Relaxed structures from a DFT study of V on Si's site at the Si core of the basal 30° Shockley partial in SiC (P63mc)

They can include metastable forms and reference structures, such as a clean host or a free molecule. Learned potentials proposed many of the starting structures, and made any amorphous part.

The defect in the dipole's cell (C448Si447V, charge +1), relaxed in r2SCAN:
896
Lattice="19.1785 -20.1684 -0.681 18.2296 20.1684 0.7312 0 0 12.3107" pbc="T T T"
Si 11.869 0.265 0.047
Si 20.817 -2.2 0.134
C 15.396 -0.33 0.088
C 17.27 -17.956 0.192
Si 20.837 -17.332 0.195
C 20.887 -15.442 0.249
C 20.897 -5.353 0.242
Si 19.104 -4.729 0.23
C 19.053 -2.834 0.159
C 24.435 -2.799 0.186
Si 15.491 -2.219 0.194
Si 26.21 -2.147 0.199
C 15.552 -15.434 0.288
Si 19.115 -14.807 0.261
C 19.141 -12.913 0.292
C 24.501 -12.927 0.314
Si 15.586 -12.287 0.327
Si 20.926 -12.289 0.292
C 15.592 -10.404 0.327
C 20.932 -10.398 0.303
Si 17.369 -9.771 0.303
Si 22.714 -9.764 0.323
C 17.362 -7.879 0.285
C 22.706 -7.861 0.317
Si 15.582 -7.26 0.3
Si 20.917 -7.245 0.284
C 15.562 -5.375 0.272
Si 13.781 -4.755 0.312
Si 24.47 -4.699 0.277
C 13.742 -2.863 0.276
Si 10.25 -2.318 0.337
C 13.805 -12.906 0.367
C 10.257 -10.391 0.429
C 26.287 -10.404 0.383
Si 12.037 -9.773 0.378
Si 28.07 -9.772 0.449
C 12.033 -7.892 0.358
Si 10.252 -7.284 0.418
Si 26.282 -7.219 0.39
C 10.249 -5.413 0.422
C 26.278 -5.304 0.357
C 28.066 -7.857 0.474
Si 8.479 -4.784 0.496
Si 29.889 -4.711 0.535
C 8.486 -2.906 0.535
C 31.668 -5.347 0.592
C 29.922 -2.794 0.588
Si 4.998 -2.221 0.649
Si 8.667 0.247 0.591
C 3.218 -2.844 0.664
Si 31.739 -2.201 0.676
C 5.073 -0.327 0.748
C 31.875 -0.286 0.822
Si 3.325 0.313 0.776
Si 35.422 0.324 0.834
V 30.037 0.295 0.926
C 3.425 2.203 0.873
Si 7.051 2.787 0.937
C 8.848 2.114 0.989
Si 33.746 2.85 0.963
C 7.09 4.685 0.995
Si 5.304 5.337 0.964
Si 7.112 7.858 1.04
C 30.204 2.247 1.054
Si 10.698 5.295 1.122
Si 32.019 5.375 1.074
C 10.69 7.211 1.123
Si 28.466 2.978 1.153
C 28.49 4.826 1.17
Si 26.705 5.424 1.245
C 26.709 7.298 1.235
Si 12.473 7.851 1.205
Si 28.487 7.907 1.175
C 12.464 9.753 1.214
Si 24.926 10.401 1.229
C 24.928 12.281 1.224
Si 12.471 12.919 1.245
C 24.998 2.255 1.319
C 12.498 4.683 1.258
C 23.182 4.754 1.325
Si 16.077 5.349 1.328
Si 21.402 5.374 1.344
C 16.053 7.246 1.283
C 21.384 7.265 1.31
Si 17.828 7.876 1.304
Si 23.153 7.899 1.286
C 17.817 9.766 1.292
C 23.149 9.777 1.267
Si 14.248 10.389 1.26
Si 19.596 10.4 1.292
C 14.251 12.292 1.28
C 19.602 12.293 1.299
Si 17.827 12.915 1.307
Si 23.158 12.909 1.27
C 17.85 14.806 1.337
C 23.173 14.792 1.3
Si 16.08 15.439 1.335
Si 21.41 15.431 1.336
Si 25.063 0.36 1.444
C 14.342 2.189 1.423
C 19.707 2.216 1.43
Si 12.524 2.785 1.354
Si 17.917 2.837 1.428
Si 23.218 2.868 1.374
C 17.866 4.726 1.359
C 16.128 17.336 1.396
Si 17.922 17.964 1.414
C 23.343 -0.298 1.53
Si 19.806 0.321 1.536
C 17.999 19.86 1.494
C 18.061 -0.322 1.576
Si 14.453 0.298 1.601
C 19.931 -17.959 1.719
Si 18.17 -17.326 1.739
C 16.394 -2.846 1.733
C 21.731 -2.822 1.696
Si 18.15 -2.21 1.687
Si 23.499 -2.183 1.69
C 12.664 -0.352 1.695
C 18.216 -15.438 1.794
Si 16.449 -14.802 1.826
Si 21.794 -14.815 1.797
C 21.819 -12.916 1.828
Si 18.253 -12.288 1.835
C 18.26 -10.401 1.84
Si 20.039 -9.767 1.838
C 14.694 -7.88 1.848
C 20.03 -7.872 1.824
Si 18.247 -7.252 1.817
C 18.225 -5.364 1.781
C 23.581 -5.334 1.819
Si 16.441 -4.739 1.793
Si 21.78 -4.719 1.775
C 27.199 -2.728 1.816
Si 12.828 -2.234 1.808
C 16.471 -12.912 1.857
Si 12.924 -12.272 1.917
Si 23.607 -12.295 1.85
C 12.928 -10.397 1.908
C 23.609 -10.397 1.868
Si 14.703 -9.77 1.868
Si 25.393 -9.763 1.913
C 25.387 -7.85 1.919
Si 12.913 -7.265 1.884
Si 23.596 -7.232 1.86
C 12.894 -5.379 1.868
Si 11.113 -4.758 1.944
Si 27.185 -4.668 1.902
Si 9.364 -9.773 1.977
C 9.362 -7.898 1.963
Si 7.589 -7.275 2.023
Si 28.964 -7.231 2.031
C 7.597 -5.4 2.045
C 28.973 -5.318 2.047
C 11.067 -2.832 1.951
Si 5.838 -4.75 2.105
Si 7.665 -2.259 2.117
Si 29.03 -2.201 2.144
Si 32.579 -4.722 2.154
C 5.875 -2.856 2.163
C 32.622 -2.814 2.217
Si 2.348 -2.208 2.214
C 7.826 -0.367 2.195
Si 34.428 -2.198 2.26
C 2.418 -0.313 2.292
Si 0.668 0.32 2.314
Si 6.026 0.287 2.276
C 34.508 -0.301 2.358
Si 32.755 0.349 2.414
Si 27.63 0.558 2.387
C 6.125 2.175 2.444
Si 4.345 2.82 2.429
C 29.236 -0.326 2.549
C 32.845 2.228 2.5
C 4.394 4.713 2.487
Si 9.781 2.726 2.619
Si 31.103 2.876 2.593
C 9.792 4.645 2.625
C 31.125 4.756 2.624
Si 8.001 5.308 2.559
C 8.008 7.221 2.584
C 27.614 2.368 2.712
Si 29.37 5.424 2.702
C 29.376 7.297 2.707
Si 9.793 7.847 2.652
C 9.787 9.754 2.678
Si 11.569 10.389 2.744
Si 25.841 2.924 2.833
C 25.827 4.792 2.802
Si 13.396 5.328 2.799
Si 24.051 5.4 2.848
C 13.376 7.231 2.759
C 24.043 7.283 2.823
Si 15.154 7.865 2.81
Si 20.493 7.885 2.847
Si 25.816 7.906 2.78
C 15.143 9.76 2.805
C 20.485 9.771 2.83
C 25.815 9.778 2.76
Si 16.925 10.394 2.828
Si 22.261 10.403 2.81
C 11.569 12.3 2.769
C 16.93 12.293 2.841
C 22.267 12.291 2.811
Si 15.151 12.915 2.828
Si 20.495 12.915 2.839
C 11.607 2.135 2.896
C 22.357 2.23 2.933
C 15.192 4.713 2.868
C 20.528 4.736 2.895
Si 18.745 5.361 2.891
C 18.721 7.256 2.85
C 15.174 14.811 2.858
C 20.515 14.802 2.869
Si 18.749 15.436 2.886
C 18.793 17.331 2.943
C 26.054 -0.248 2.987
C 17.039 2.206 2.976
Si 15.239 2.824 2.95
Si 20.575 2.849 2.954
C 15.405 -0.334 3.132
C 20.7 -0.312 3.095
Si 17.15 0.311 3.09
Si 22.443 0.337 3.05
C 19.051 -2.834 3.24
Si 20.813 -2.2 3.214
C 17.27 -17.955 3.268
Si 20.838 -17.332 3.27
C 20.888 -15.442 3.326
Si 19.116 -14.807 3.338
C 15.563 -5.376 3.347
C 20.896 -5.354 3.321
Si 19.103 -4.729 3.309
C 13.743 -2.867 3.333
C 24.448 -2.787 3.262
Si 15.492 -2.222 3.259
Si 26.231 -2.125 3.284
Si 11.792 0.254 3.295
C 15.554 -15.43 3.366
C 13.807 -12.901 3.445
C 19.141 -12.913 3.369
C 24.499 -12.924 3.391
Si 15.587 -12.285 3.403
Si 20.926 -12.289 3.369
C 15.593 -10.403 3.401
C 20.932 -10.398 3.38
Si 17.37 -9.771 3.38
Si 22.713 -9.765 3.401
C 12.033 -7.892 3.435
C 17.362 -7.879 3.361
C 22.705 -7.863 3.394
Si 15.583 -7.26 3.377
Si 20.917 -7.245 3.362
C 26.281 -5.302 3.434
Si 13.783 -4.757 3.385
Si 24.476 -4.693 3.355
C 10.256 -10.389 3.507
C 26.288 -10.404 3.461
Si 12.037 -9.772 3.454
Si 28.07 -9.772 3.527
Si 10.252 -7.286 3.487
Si 26.283 -7.217 3.468
C 10.248 -5.416 3.492
C 28.066 -7.857 3.551
Si 8.476 -4.79 3.585
Si 29.893 -4.709 3.623
C 8.474 -2.917 3.646
Si 10.229 -2.316 3.598
C 31.672 -5.348 3.67
C 3.219 -2.844 3.736
C 29.935 -2.803 3.689
Si 4.999 -2.221 3.718
Si 31.748 -2.187 3.772
C 5.082 -0.327 3.791
Si 3.329 0.312 3.832
Si 8.594 0.262 3.841
C 31.86 -0.29 3.937
Si 35.422 0.325 3.913
C 3.428 2.202 3.947
Si 7.037 2.802 4.022
Si 33.746 2.854 4.045
Si 5.3 5.342 4.042
Si 30.122 0.37 4.052
C 8.812 2.138 4.085
C 30.205 2.248 4.123
C 7.082 4.695 4.075
Si 7.111 7.858 4.117
C 10.218 -0.507 4.16
Si 28.472 2.936 4.241
C 28.485 4.804 4.249
Si 10.7 5.295 4.196
Si 32.023 5.383 4.155
C 10.691 7.211 4.199
C 12.504 4.688 4.329
Si 26.709 5.42 4.324
C 26.709 7.296 4.312
Si 12.473 7.851 4.282
Si 28.486 7.91 4.254
C 12.465 9.753 4.292
C 23.149 9.777 4.344
Si 14.249 10.388 4.338
Si 24.926 10.402 4.306
C 24.929 12.282 4.3
Si 12.472 12.92 4.323
Si 23.158 12.91 4.345
C 24.998 2.262 4.395
Si 12.538 2.795 4.426
C 17.865 4.725 4.437
C 23.182 4.754 4.402
Si 16.076 5.348 4.406
Si 21.403 5.375 4.421
C 16.052 7.245 4.361
C 21.384 7.266 4.388
Si 17.827 7.876 4.382
Si 23.153 7.899 4.363
C 17.817 9.766 4.369
Si 19.596 10.399 4.37
C 14.252 12.292 4.357
C 19.602 12.293 4.377
Si 17.827 12.915 4.385
C 17.85 14.806 4.415
C 23.173 14.793 4.373
Si 16.081 15.439 4.413
Si 21.41 15.432 4.411
Si 25.109 0.373 4.505
C 14.358 2.191 4.495
C 19.705 2.215 4.509
Si 17.915 2.835 4.507
Si 23.22 2.868 4.451
C 16.128 17.336 4.471
Si 17.922 17.964 4.491
C 23.365 -0.289 4.588
Si 19.796 0.32 4.616
C 17.999 19.86 4.57
C 18.043 -0.32 4.657
Si 14.538 0.297 4.663
C 19.934 -17.96 4.796
Si 18.171 -17.327 4.817
C 16.384 -2.842 4.812
C 21.734 -2.82 4.77
Si 18.143 -2.209 4.765
Si 23.503 -2.176 4.763
C 12.848 -0.367 4.751
C 18.216 -15.439 4.872
Si 16.45 -14.801 4.905
Si 21.791 -14.811 4.876
C 16.471 -12.91 4.935
C 21.817 -12.914 4.906
Si 18.253 -12.288 4.913
Si 23.606 -12.295 4.929
C 18.259 -10.401 4.918
C 23.609 -10.397 4.947
Si 14.708 -9.775 4.946
Si 20.038 -9.768 4.916
C 14.705 -7.893 4.925
C 20.029 -7.872 4.902
Si 18.245 -7.252 4.895
Si 23.596 -7.233 4.936
C 12.928 -5.418 4.945
C 18.222 -5.364 4.859
C 23.582 -5.335 4.893
Si 16.436 -4.737 4.872
Si 21.782 -4.717 4.852
C 27.198 -2.731 4.895
Si 12.874 -2.261 4.882
Si 12.924 -12.27 4.995
C 12.928 -10.395 4.986
Si 25.393 -9.763 4.99
C 9.364 -7.89 5.042
C 25.387 -7.849 4.996
Si 12.93 -7.285 4.962
Si 11.154 -4.837 5.018
Si 27.187 -4.663 4.98
C 11.168 -3.008 5.021
Si 9.365 -9.769 5.055
Si 7.588 -7.277 5.102
Si 28.964 -7.231 5.109
C 7.589 -5.405 5.125
C 28.972 -5.323 5.126
Si 5.828 -4.756 5.183
Si 32.584 -4.726 5.233
C 5.842 -2.87 5.242
Si 7.602 -2.251 5.199
Si 29.02 -2.15 5.221
C 32.636 -2.827 5.297
Si 2.354 -2.209 5.291
Si 34.435 -2.201 5.339
C 7.614 -0.358 5.295
C 2.437 -0.313 5.367
C 34.529 -0.305 5.437
Si 0.676 0.318 5.39
Si 5.929 0.303 5.367
C 29.163 -0.262 5.53
Si 32.783 0.336 5.476
C 6.101 2.188 5.524
Si 4.334 2.832 5.509
C 32.85 2.224 5.576
C 4.388 4.721 5.565
Si 8.003 5.309 5.636
Si 9.8 2.739 5.687
Si 31.102 2.874 5.654
C 9.797 4.652 5.702
C 31.128 4.756 5.697
C 8.008 7.221 5.662
Si 9.793 7.846 5.729
C 27.591 2.373 5.784
Si 29.372 5.425 5.769
C 13.374 7.229 5.838
C 29.377 7.298 5.781
C 9.787 9.754 5.755
C 25.816 9.78 5.837
Si 11.569 10.39 5.821
C 11.569 12.3 5.847
C 10.244 -0.515 5.899
Si 25.835 2.932 5.906
C 15.19 4.713 5.948
C 25.822 4.798 5.881
Si 13.393 5.325 5.88
Si 24.049 5.403 5.925
C 18.722 7.255 5.928
C 24.042 7.285 5.9
Si 15.154 7.864 5.888
Si 20.493 7.885 5.924
Si 25.816 7.907 5.857
C 15.143 9.759 5.883
C 20.486 9.771 5.908
Si 16.925 10.393 5.906
Si 22.262 10.404 5.888
C 16.931 12.291 5.919
C 22.268 12.292 5.889
Si 15.153 12.913 5.906
Si 20.495 12.916 5.916
C 15.178 14.808 5.936
C 20.517 14.803 5.946
C 25.95 -0.285 6.049
C 11.638 2.154 5.956
C 22.361 2.23 6.011
Si 15.236 2.823 6.031
Si 20.577 2.848 6.032
C 20.529 4.736 5.972
Si 18.746 5.361 5.968
Si 18.75 15.436 5.963
C 18.796 17.332 6.019
Si 22.457 0.336 6.117
Si 27.588 0.556 6.149
C 17.037 2.206 6.059
C 15.397 -0.33 6.244
C 20.71 -0.312 6.167
Si 11.869 0.265 6.202
Si 17.146 0.311 6.188
C 17.272 -17.956 6.346
Si 20.837 -17.332 6.35
C 19.052 -2.834 6.315
C 24.432 -2.801 6.34
Si 15.492 -2.219 6.349
Si 20.816 -2.2 6.289
C 15.553 -15.433 6.444
C 20.887 -15.442 6.404
Si 19.115 -14.807 6.416
C 19.141 -12.913 6.447
Si 20.926 -12.289 6.447
C 17.362 -7.879 6.44
Si 20.917 -7.245 6.439
C 15.562 -5.375 6.428
C 20.896 -5.353 6.397
Si 19.104 -4.729 6.385
Si 24.471 -4.699 6.432
C 13.742 -2.863 6.432
Si 26.205 -2.14 6.351
C 13.806 -12.902 6.524
C 24.501 -12.927 6.469
Si 15.586 -12.285 6.483
C 15.592 -10.403 6.482
C 20.932 -10.398 6.458
C 26.287 -10.405 6.538
Si 12.037 -9.773 6.534
Si 17.369 -9.771 6.458
Si 22.713 -9.764 6.478
C 12.033 -7.892 6.513
C 22.705 -7.862 6.472
Si 15.582 -7.26 6.455
Si 26.283 -7.216 6.545
C 26.279 -5.301 6.511
Si 13.781 -4.755 6.468
Si 10.25 -2.318 6.493
C 10.257 -10.39 6.585
Si 28.07 -9.772 6.604
C 28.066 -7.858 6.629
Si 10.253 -7.284 6.574
C 10.249 -5.413 6.577
C 31.673 -5.351 6.747
Si 8.479 -4.784 6.651
Si 29.895 -4.704 6.693
C 8.486 -2.906 6.691
C 29.94 -2.804 6.75
Si 8.667 0.247 6.747
C 3.218 -2.844 6.819
Si 4.998 -2.221 6.805
Si 31.755 -2.194 6.839
C 5.072 -0.327 6.902
Si 3.325 0.312 6.931
C 31.884 -0.297 6.989
Si 35.427 0.323 6.99
C 3.425 2.202 7.028
Si 30.151 0.348 7.068
C 8.848 2.114 7.144
Si 7.051 2.787 7.093
Si 33.746 2.85 7.119
Si 5.304 5.337 7.119
C 30.204 2.244 7.186
C 7.09 4.685 7.151
Si 32.021 5.379 7.23
Si 7.112 7.858 7.195
Si 28.481 2.975 7.303
C 28.491 4.827 7.323
Si 10.698 5.295 7.277
C 10.69 7.211 7.278
Si 28.487 7.907 7.331
C 12.498 4.683 7.413
Si 26.709 5.423 7.399
C 16.053 7.246 7.438
C 26.708 7.298 7.39
Si 12.473 7.851 7.36
Si 23.153 7.898 7.441
C 12.465 9.753 7.369
C 17.818 9.765 7.447
C 23.149 9.777 7.422
Si 14.249 10.388 7.415
Si 19.596 10.399 7.448
Si 24.926 10.401 7.384
C 14.253 12.291 7.435
C 24.928 12.281 7.379
Si 12.473 12.919 7.4
Si 23.158 12.909 7.425
C 25 2.252 7.475
Si 12.524 2.785 7.509
Si 23.222 2.866 7.53
C 17.866 4.726 7.515
C 23.183 4.753 7.48
Si 16.077 5.349 7.483
Si 21.403 5.374 7.5
C 21.384 7.265 7.466
Si 17.828 7.876 7.46
C 19.603 12.293 7.454
Si 17.828 12.914 7.462
C 17.852 14.805 7.492
C 23.173 14.792 7.455
Si 16.082 15.437 7.491
Si 21.409 15.431 7.491
Si 25.073 0.353 7.597
C 14.342 2.189 7.578
C 19.708 2.216 7.586
Si 17.918 2.837 7.584
C 16.131 17.334 7.55
Si 17.924 17.964 7.569
C 18.004 19.859 7.648
C 18.062 -0.322 7.732
C 23.345 -0.298 7.685
Si 19.809 0.321 7.693
Si 18.15 -2.21 7.842
Si 23.498 -2.184 7.844
C 12.664 -0.352 7.85
Si 14.453 0.298 7.756
C 19.932 -17.959 7.875
Si 18.171 -17.327 7.894
C 18.216 -15.439 7.95
C 18.226 -5.365 7.936
Si 16.441 -4.739 7.949
Si 21.78 -4.719 7.93
C 16.395 -2.846 7.888
C 21.73 -2.823 7.85
Si 16.449 -14.803 7.981
Si 21.794 -14.815 7.953
C 16.471 -12.912 8.012
C 21.819 -12.916 7.984
Si 18.253 -12.288 7.991
Si 23.607 -12.295 8.005
C 18.26 -10.401 7.996
C 23.609 -10.397 8.023
Si 14.703 -9.77 8.024
Si 20.039 -9.768 7.994
C 14.694 -7.881 8.003
C 20.03 -7.872 7.98
Si 12.913 -7.265 8.04
Si 18.247 -7.252 7.972
Si 23.596 -7.233 8.015
C 12.894 -5.379 8.023
C 23.581 -5.336 7.973
C 27.206 -2.723 7.968
Si 12.828 -2.234 7.963
Si 12.924 -12.273 8.073
C 12.928 -10.398 8.064
Si 9.364 -9.773 8.132
Si 25.393 -9.763 8.067
C 9.362 -7.899 8.119
C 25.387 -7.85 8.073
Si 11.113 -4.758 8.1
Si 27.189 -4.661 8.055
C 11.067 -2.832 8.106
Si 7.589 -7.275 8.178
Si 28.965 -7.231 8.185
C 7.597 -5.4 8.201
C 28.974 -5.323 8.199
Si 5.838 -4.75 8.26
Si 32.583 -4.727 8.309
C 5.875 -2.856 8.318
Si 7.665 -2.259 8.272
Si 29.049 -2.166 8.285
C 32.633 -2.827 8.376
Si 2.348 -2.209 8.369
Si 34.434 -2.203 8.416
C 7.826 -0.367 8.35
C 2.419 -0.314 8.447
Si 6.025 0.287 8.432
C 34.526 -0.306 8.516
Si 0.67 0.319 8.469
Si 32.774 0.33 8.548
Si 27.638 0.548 8.508
C 29.278 -0.297 8.598
C 6.125 2.174 8.599
Si 4.345 2.82 8.584
C 4.394 4.713 8.642
C 32.848 2.219 8.652
Si 31.098 2.865 8.723
Si 8.001 5.308 8.714
C 8.008 7.221 8.739
Si 9.781 2.726 8.774
C 9.792 4.645 8.78
C 31.126 4.749 8.775
Si 9.793 7.847 8.807
C 9.787 9.754 8.833
C 27.623 2.366 8.865
Si 29.371 5.422 8.853
C 13.376 7.231 8.915
C 29.377 7.296 8.862
Si 25.817 7.905 8.935
C 25.815 9.777 8.916
Si 11.569 10.389 8.899
C 11.569 12.299 8.924
Si 25.853 2.92 8.983
C 15.192 4.713 9.023
C 25.829 4.791 8.957
Si 13.396 5.328 8.954
Si 18.745 5.361 9.046
Si 24.053 5.399 9.002
C 18.721 7.255 9.006
C 24.044 7.282 8.978
Si 15.154 7.865 8.965
Si 20.493 7.885 9.002
C 15.144 9.759 8.961
C 20.486 9.771 8.985
Si 16.925 10.393 8.983
Si 22.261 10.403 8.966
C 16.931 12.291 8.996
C 22.267 12.291 8.967
Si 15.153 12.913 8.983
Si 20.495 12.915 8.994
C 15.178 14.807 9.014
C 20.516 14.802 9.024
Si 18.749 15.435 9.041
C 11.607 2.135 9.052
C 17.039 2.206 9.132
C 22.359 2.229 9.089
Si 15.239 2.824 9.106
Si 20.577 2.848 9.11
C 20.528 4.736 9.051
C 18.793 17.33 9.098
C 26.06 -0.25 9.153
Si 17.151 0.311 9.245
Si 22.45 0.336 9.206
C 15.405 -0.334 9.288
C 20.705 -0.311 9.252
C 17.272 -17.956 9.424
Si 20.838 -17.332 9.426
C 19.052 -2.834 9.396
C 24.447 -2.79 9.415
Si 15.492 -2.222 9.414
Si 20.815 -2.2 9.37
Si 26.23 -2.125 9.43
C 15.553 -15.435 9.521
C 20.888 -15.442 9.482
Si 19.116 -14.808 9.493
C 19.141 -12.913 9.525
C 24.499 -12.924 9.546
Si 20.926 -12.29 9.524
C 20.932 -10.398 9.535
Si 17.369 -9.772 9.535
C 17.362 -7.879 9.516
C 22.705 -7.863 9.55
Si 15.582 -7.26 9.532
Si 20.917 -7.245 9.517
C 15.563 -5.376 9.502
C 20.896 -5.354 9.477
Si 13.783 -4.757 9.54
Si 19.104 -4.729 9.464
Si 24.476 -4.694 9.508
C 13.743 -2.867 9.488
Si 11.792 0.254 9.451
C 13.805 -12.907 9.602
Si 15.586 -12.287 9.559
C 15.592 -10.404 9.557
C 26.287 -10.405 9.616
Si 12.036 -9.773 9.609
Si 22.713 -9.765 9.556
C 12.033 -7.893 9.59
Si 10.252 -7.286 9.642
Si 26.283 -7.218 9.62
C 10.248 -5.416 9.648
C 26.28 -5.305 9.585
C 10.257 -10.39 9.663
Si 28.07 -9.772 9.681
C 28.066 -7.858 9.706
Si 8.476 -4.79 9.74
C 31.672 -5.353 9.825
Si 29.893 -4.714 9.769
C 8.474 -2.917 9.801
C 29.936 -2.816 9.829
Si 10.229 -2.316 9.753
C 3.219 -2.844 9.891
Si 4.999 -2.221 9.874
Si 31.749 -2.194 9.917
C 5.082 -0.327 9.947
Si 3.329 0.312 9.988
Si 8.594 0.262 9.996
C 31.871 -0.299 10.078
Si 30.127 0.347 10.132
Si 35.429 0.323 10.065
C 3.428 2.202 10.103
C 8.812 2.138 10.24
Si 7.037 2.802 10.178
Si 33.747 2.849 10.191
C 7.082 4.695 10.23
Si 5.3 5.342 10.198
C 10.218 -0.507 10.315
C 30.207 2.232 10.267
Si 32.02 5.373 10.306
Si 7.111 7.858 10.272
Si 28.479 2.932 10.383
C 28.488 4.801 10.404
Si 10.7 5.295 10.351
C 10.691 7.211 10.354
Si 12.473 7.85 10.438
Si 28.487 7.908 10.409
C 12.465 9.753 10.447
C 25.003 2.262 10.549
C 12.504 4.688 10.485
Si 26.712 5.417 10.476
C 16.052 7.245 10.517
C 21.384 7.265 10.543
C 26.71 7.294 10.467
Si 17.827 7.876 10.538
Si 23.153 7.898 10.518
C 17.817 9.765 10.525
C 23.149 9.777 10.499
Si 14.249 10.388 10.493
Si 19.596 10.399 10.526
Si 24.926 10.401 10.461
C 14.253 12.29 10.513
C 19.602 12.293 10.532
C 24.929 12.282 10.456
Si 12.473 12.918 10.478
Si 17.827 12.914 10.54
Si 23.158 12.91 10.501
C 23.173 14.792 10.529
Si 12.537 2.795 10.581
Si 23.223 2.867 10.605
C 17.865 4.725 10.593
C 23.183 4.753 10.557
Si 16.076 5.348 10.561
Si 21.404 5.374 10.577
C 17.851 14.805 10.571
Si 16.082 15.437 10.568
Si 21.41 15.431 10.566
C 16.131 17.333 10.629
Si 17.924 17.963 10.647
Si 25.122 0.374 10.66
C 14.358 2.191 10.65
C 19.705 2.215 10.664
Si 17.915 2.835 10.662
C 18.004 19.859 10.728
C 18.043 -0.32 10.812
C 23.376 -0.29 10.752
Si 14.537 0.297 10.818
Si 19.797 0.32 10.772
C 21.736 -2.82 10.926
Si 18.143 -2.209 10.92
Si 23.506 -2.177 10.917
C 12.848 -0.367 10.906
C 19.934 -17.96 10.952
Si 18.171 -17.328 10.972
C 18.216 -15.439 11.027
Si 21.791 -14.811 11.031
C 18.222 -5.364 11.014
C 23.583 -5.335 11.048
Si 16.436 -4.737 11.027
Si 21.783 -4.717 11.007
C 16.384 -2.842 10.967
C 27.184 -2.747 11.046
Si 12.874 -2.261 11.037
Si 16.449 -14.803 11.059
C 16.47 -12.912 11.09
C 21.817 -12.914 11.062
Si 12.924 -12.273 11.15
Si 18.253 -12.288 11.069
Si 23.606 -12.295 11.084
C 12.928 -10.397 11.141
C 18.259 -10.401 11.074
C 23.609 -10.397 11.102
Si 14.707 -9.776 11.101
Si 20.038 -9.768 11.072
Si 25.393 -9.763 11.145
C 14.705 -7.894 11.081
C 20.029 -7.872 11.058
Si 12.93 -7.285 11.117
Si 18.245 -7.252 11.05
Si 23.597 -7.233 11.091
C 12.928 -5.419 11.1
Si 27.18 -4.674 11.132
Si 9.365 -9.769 11.21
C 9.364 -7.891 11.197
C 25.388 -7.849 11.151
Si 11.154 -4.837 11.174
C 11.168 -3.008 11.176
Si 7.588 -7.277 11.257
Si 28.964 -7.233 11.263
C 7.589 -5.405 11.281
C 28.97 -5.324 11.278
Si 5.828 -4.756 11.338
Si 28.998 -2.189 11.332
Si 32.581 -4.727 11.386
C 5.843 -2.87 11.397
Si 7.602 -2.251 11.354
Si 2.355 -2.209 11.447
C 32.63 -2.824 11.452
Si 34.435 -2.201 11.493
C 7.614 -0.358 11.45
C 2.437 -0.313 11.524
Si 0.676 0.318 11.547
Si 5.929 0.303 11.523
C 29.124 -0.309 11.579
C 34.53 -0.306 11.59
Si 32.785 0.336 11.608
C 6.101 2.188 11.68
C 32.853 2.218 11.73
Si 4.334 2.832 11.664
C 4.388 4.721 11.72
Si 9.8 2.739 11.842
Si 31.106 2.849 11.79
Si 8.003 5.309 11.791
C 8.008 7.221 11.817
C 27.595 2.376 11.939
C 9.797 4.652 11.857
C 31.124 4.739 11.855
Si 29.371 5.421 11.922
C 29.378 7.294 11.937
Si 9.793 7.846 11.885
C 9.787 9.754 11.911
C 25.823 4.798 12.036
Si 13.393 5.325 12.035
C 13.374 7.229 11.994
Si 15.154 7.864 12.043
Si 25.817 7.906 12.011
C 15.143 9.759 12.039
C 25.816 9.779 11.993
Si 11.569 10.389 11.977
Si 22.262 10.404 12.043
C 11.568 12.299 12.002
C 22.268 12.292 12.044
C 10.244 -0.515 12.055
C 11.638 2.154 12.111
Si 25.833 2.933 12.058
C 15.19 4.713 12.104
C 20.529 4.736 12.127
Si 18.745 5.361 12.123
Si 24.049 5.403 12.08
C 18.722 7.255 12.083
C 24.042 7.285 12.056
Si 20.493 7.885 12.08
C 20.486 9.771 12.063
Si 16.925 10.394 12.061
C 16.93 12.292 12.074
Si 15.152 12.913 12.061
Si 20.495 12.916 12.072
C 15.176 14.809 12.092
C 20.517 14.803 12.102
Si 18.75 15.436 12.119
C 25.973 -0.28 12.231
C 17.036 2.206 12.214
C 22.362 2.23 12.165
Si 15.236 2.823 12.186
Si 20.577 2.848 12.187
C 18.796 17.332 12.177
C 20.71 -0.311 12.323
Si 17.146 0.311 12.343
Si 22.457 0.336 12.272
Si 27.615 0.562 12.269
